Relaxed structures from a DFT study of these cases:
- Ni (Fm-3m)
- pseudomorphic Ni on Zn(0001)

They can include metastable forms and reference structures, such as a clean host or a free molecule. Learned potentials proposed many of the starting structures, and made any amorphous part.

Whole layers (NiZn8, net moment 0.7 μB), relaxed in r2SCAN+rVV10 with the first 2 atoms held:
9
Lattice="2.5944 0 0 1.2972 2.2468 0 0 0 39.1" pbc="T T F"
Zn 0 0 2
Zn 2.594 1.498 4.44
Zn 0 0 6.838
Zn 2.594 1.497 9.276
Zn 1.297 2.246 11.761
Zn 2.594 1.497 14.234
Zn 2.594 0.001 16.659
Zn 2.594 1.499 19.004
Ni 2.594 0.001 20.963

Whole layers (NiZn8, net moment 0.6 μB), relaxed in r2SCAN+rVV10 with the first 2 atoms held:
9
Lattice="2.5944 0 0 1.2972 2.2468 0 0 0 39.1" pbc="T T F"
Zn 0 0 2
Zn 2.594 1.498 4.44
Zn 0 0 6.837
Zn 2.594 1.5 9.274
Zn 2.594 0.004 11.76
Zn 2.594 1.503 14.234
Zn 2.594 0.006 16.66
Zn 2.594 1.504 19.011
Ni 1.297 0.755 20.967

Whole layers (NiZn8, net moment 0.1 μB), relaxed in PBEsol with the first 2 atoms held:
9
Lattice="2.5966 0 0 1.2983 2.2487 0 0 0 39.1332" pbc="T T F"
Zn 0 0 2.002
Zn 2.597 1.499 4.444
Zn 0 0 6.839
Zn 2.597 1.498 9.276
Zn 1.298 2.246 11.752
Zn 2.597 1.499 14.224
Zn 2.597 0.003 16.648
Zn 2.597 1.504 18.985
Ni 2.597 0.005 20.917

Whole layers (NiZn8, net moment 0.2 μB), relaxed in rev-vdW-DF2 with the first 2 atoms held:
9
Lattice="2.6269 0 0 1.3135 2.275 0 0 0 39.5899" pbc="T T F"
Zn 0 0 2.025
Zn 2.627 1.517 4.496
Zn 1.313 2.275 6.967
Zn 2.627 1.516 9.493
Zn 0 0 12.043
Zn 2.627 1.516 14.607
Zn 1.313 2.274 17.124
Zn 2.627 1.516 19.539
Ni 1.313 2.274 21.494

Whole layers (NiZn8, net moment 0.4 μB), relaxed in RPBE with the first 2 atoms held:
9
Lattice="2.6765 0 0 1.3383 2.3179 0 0 0 40.3375" pbc="T T F"
Zn 0 0 2.063
Zn 2.677 1.545 4.581
Zn 0 0 7.103
Zn 2.676 1.545 9.681
Zn 1.338 2.317 12.283
Zn 2.676 1.545 14.901
Zn 2.676 0.001 17.468
Zn 2.676 1.547 19.934
Ni 2.676 0.001 21.916

Whole layers (Ni2Zn8, net moment 1.5 μB), relaxed in r2SCAN+rVV10 with the first 2 atoms held:
10
Lattice="2.5944 0 0 1.2972 2.2468 0 0 0 39.1" pbc="T T F"
Zn 0 0 2
Zn 2.594 1.498 4.44
Zn 0 0 6.833
Zn 2.594 1.499 9.265
Zn 2.594 0.001 11.746
Zn 2.594 1.498 14.203
Zn 1.297 2.246 16.599
Zn 2.594 1.497 18.912
Ni 1.297 2.246 20.912
Ni 1.297 0.748 22.826

Whole layers (Ni2Zn8, net moment 1.6 μB), relaxed in r2SCAN+rVV10 with the first 2 atoms held:
10
Lattice="2.5944 0 0 1.2972 2.2468 0 0 0 39.1" pbc="T T F"
Zn 0 0 2
Zn 2.594 1.498 4.44
Zn 2.594 0.001 6.833
Zn 2.594 1.499 9.266
Zn 2.594 0.002 11.746
Zn 2.594 1.5 14.201
Zn 2.594 0.001 16.595
Zn 2.594 1.499 18.905
Ni 2.594 0.001 20.905
Ni 2.594 1.499 22.821

Whole layers (Ni2Zn8, net moment 1.1 μB), relaxed in PBEsol with the first 2 atoms held:
10
Lattice="2.5966 0 0 1.2983 2.2487 0 0 0 39.1332" pbc="T T F"
Zn 0 0 2.002
Zn 2.597 1.499 4.444
Zn 2.597 0.001 6.839
Zn 2.597 1.5 9.275
Zn 2.597 0.002 11.754
Zn 2.597 1.502 14.218
Zn 2.597 0.004 16.625
Zn 2.597 1.503 18.949
Ni 2.597 0.004 20.942
Ni 1.298 0.754 22.825

Whole layers (Ni2Zn8, net moment 1.1 μB), relaxed in rev-vdW-DF2 with the first 2 atoms held:
10
Lattice="2.6269 0 0 1.3135 2.275 0 0 0 39.5899" pbc="T T F"
Zn 0 0 2.025
Zn 2.627 1.517 4.496
Zn 1.314 2.274 6.965
Zn 2.627 1.515 9.484
Zn 1.314 2.272 12.035
Zn 2.627 1.513 14.586
Zn 1.314 2.271 17.074
Zn 2.627 1.513 19.463
Ni 1.314 2.271 21.477
Ni 1.314 0.755 23.378

Whole layers (Ni2Zn8, net moment 1.2 μB), relaxed in RPBE with the first 2 atoms held:
10
Lattice="2.6765 0 0 1.3383 2.3179 0 0 0 40.3375" pbc="T T F"
Zn 0 0 2.063
Zn 2.677 1.545 4.581
Zn 2.676 0.001 7.101
Zn 2.676 1.546 9.671
Zn 2.676 0.002 12.277
Zn 2.676 1.547 14.881
Zn 2.676 0.002 17.421
Zn 2.676 1.548 19.856
Ni 2.676 0.003 21.905
Ni 1.338 0.775 23.83

Whole layers (Ni3Zn8, net moment 2.3 μB), relaxed in r2SCAN+rVV10 with the first 2 atoms held:
11
Lattice="2.5944 0 0 1.2972 2.2468 0 0 0 39.1" pbc="T T F"
Zn 0 0 2
Zn 2.594 1.498 4.44
Zn 2.594 0.001 6.837
Zn 2.594 1.5 9.278
Zn 2.594 0.002 11.769
Zn 2.594 1.499 14.238
Zn 0 0 16.646
Zn 2.594 1.498 18.974
Ni 0 0 20.98
Ni 1.297 0.749 22.908
Ni 2.594 1.498 24.817

Whole layers (Ni3Zn8, net moment 2.1 μB), relaxed in r2SCAN+rVV10 with the first 2 atoms held:
11
Lattice="2.5944 0 0 1.2972 2.2468 0 0 0 39.1" pbc="T T F"
Zn 0 0 2
Zn 2.594 1.498 4.44
Zn 2.594 0.001 6.833
Zn 2.594 1.501 9.267
Zn 2.594 0.005 11.756
Zn 2.594 1.501 14.224
Zn 2.594 0.001 16.631
Zn 2.594 1.498 18.956
Ni 0 0 20.951
Ni 1.297 0.749 22.891
Ni 2.594 0.001 24.803

Whole layers (Ni3Zn8, net moment 1.7 μB), relaxed in PBEsol with the first 2 atoms held:
11
Lattice="2.5966 0 0 1.2983 2.2487 0 0 0 39.1332" pbc="T T F"
Zn 0 0 2.002
Zn 2.597 1.499 4.444
Zn 0 0 6.837
Zn 2.597 1.5 9.268
Zn 2.597 0.001 11.742
Zn 2.597 1.5 14.2
Zn 0 0 16.605
Zn 2.597 1.499 18.935
Ni 1.298 2.248 20.92
Ni 1.298 0.749 22.843
Ni 2.597 1.499 24.725

Whole layers (Ni3Zn8, net moment 1.7 μB), relaxed in rev-vdW-DF2 with the first 2 atoms held:
11
Lattice="2.6269 0 0 1.3135 2.275 0 0 0 39.5899" pbc="T T F"
Zn 0 0 2.025
Zn 2.627 1.517 4.496
Zn 2.627 0.001 6.964
Zn 2.627 1.518 9.482
Zn 2.627 0.002 12.03
Zn 2.627 1.518 14.582
Zn 0 0 17.075
Zn 2.627 1.516 19.474
Ni 0 0 21.479
Ni 1.313 0.758 23.416
Ni 2.627 1.517 25.314

Whole layers (Ni3Zn8, net moment 1.9 μB), relaxed in RPBE with the first 2 atoms held:
11
Lattice="2.6765 0 0 1.3383 2.3179 0 0 0 40.3375" pbc="T T F"
Zn 0 0 2.063
Zn 2.677 1.545 4.581
Zn 1.338 2.317 7.1
Zn 2.677 1.543 9.669
Zn 1.338 2.315 12.275
Zn 2.677 1.544 14.882
Zn 0 0 17.424
Zn 2.676 1.546 19.87
Ni 2.676 0.001 21.91
Ni 1.338 0.773 23.878
Ni 2.676 1.546 25.802

Whole layers (NiZn8, net moment 0.3 μB), relaxed in r2SCAN+rVV10 with the first 2 atoms held:
9
Lattice="2.5944 0 0 1.2972 2.2468 0 0 0 39.1" pbc="T T F"
Zn 0 0 2
Zn 2.594 1.498 4.44
Zn 1.297 2.247 6.847
Zn 2.594 1.498 9.31
Zn 1.297 2.246 11.794
Zn 2.594 1.497 14.215
Zn 1.297 2.246 16.549
Ni 2.594 1.498 18.528
Zn 0 0 20.539

Whole layers (NiZn8, net moment 0.3 μB), relaxed in r2SCAN+rVV10 with the first 2 atoms held:
9
Lattice="2.5944 0 0 1.2972 2.2468 0 0 0 39.1" pbc="T T F"
Zn 0 0 2
Zn 2.594 1.498 4.44
Zn 2.594 0.002 6.846
Zn 2.594 1.503 9.309
Zn 2.594 0.008 11.794
Zn 2.594 1.507 14.218
Zn 2.594 0.008 16.558
Ni 2.594 1.505 18.536
Zn 1.297 0.756 20.544

Whole layers (NiZn8), relaxed in PBEsol with the first 2 atoms held:
9
Lattice="2.5966 0 0 1.2983 2.2487 0 0 0 39.1332" pbc="T T F"
Zn 0 0 2.002
Zn 2.597 1.499 4.444
Zn 0 0 6.848
Zn 2.597 1.499 9.303
Zn 0 0 11.778
Zn 2.597 1.499 14.2
Zn 0 0 16.537
Ni 2.597 1.5 18.509
Zn 0 0 20.51

Whole layers (NiZn8), relaxed in rev-vdW-DF2 with the first 2 atoms held:
9
Lattice="2.6269 0 0 1.3135 2.275 0 0 0 39.5899" pbc="T T F"
Zn 0 0 2.025
Zn 2.627 1.517 4.496
Zn 0.001 0.001 6.974
Zn 2.629 1.519 9.509
Zn 0.003 0.003 12.08
Zn 2.63 1.52 14.582
Zn 0.003 0.006 16.985
Ni 2.63 1.522 18.977
Zn 0.003 0.006 21.002

Whole layers (NiZn8, net moment 0.1 μB), relaxed in RPBE with the first 2 atoms held:
9
Lattice="2.6765 0 0 1.3383 2.3179 0 0 0 40.3375" pbc="T T F"
Zn 0 0 2.063
Zn 2.677 1.545 4.581
Zn 4.013 2.317 7.107
Zn 2.674 1.544 9.69
Zn 4.01 2.316 12.316
Zn 2.674 1.543 14.867
Zn 2.674 0.002 17.32
Ni 2.674 1.548 19.339
Zn 2.674 0.002 21.393
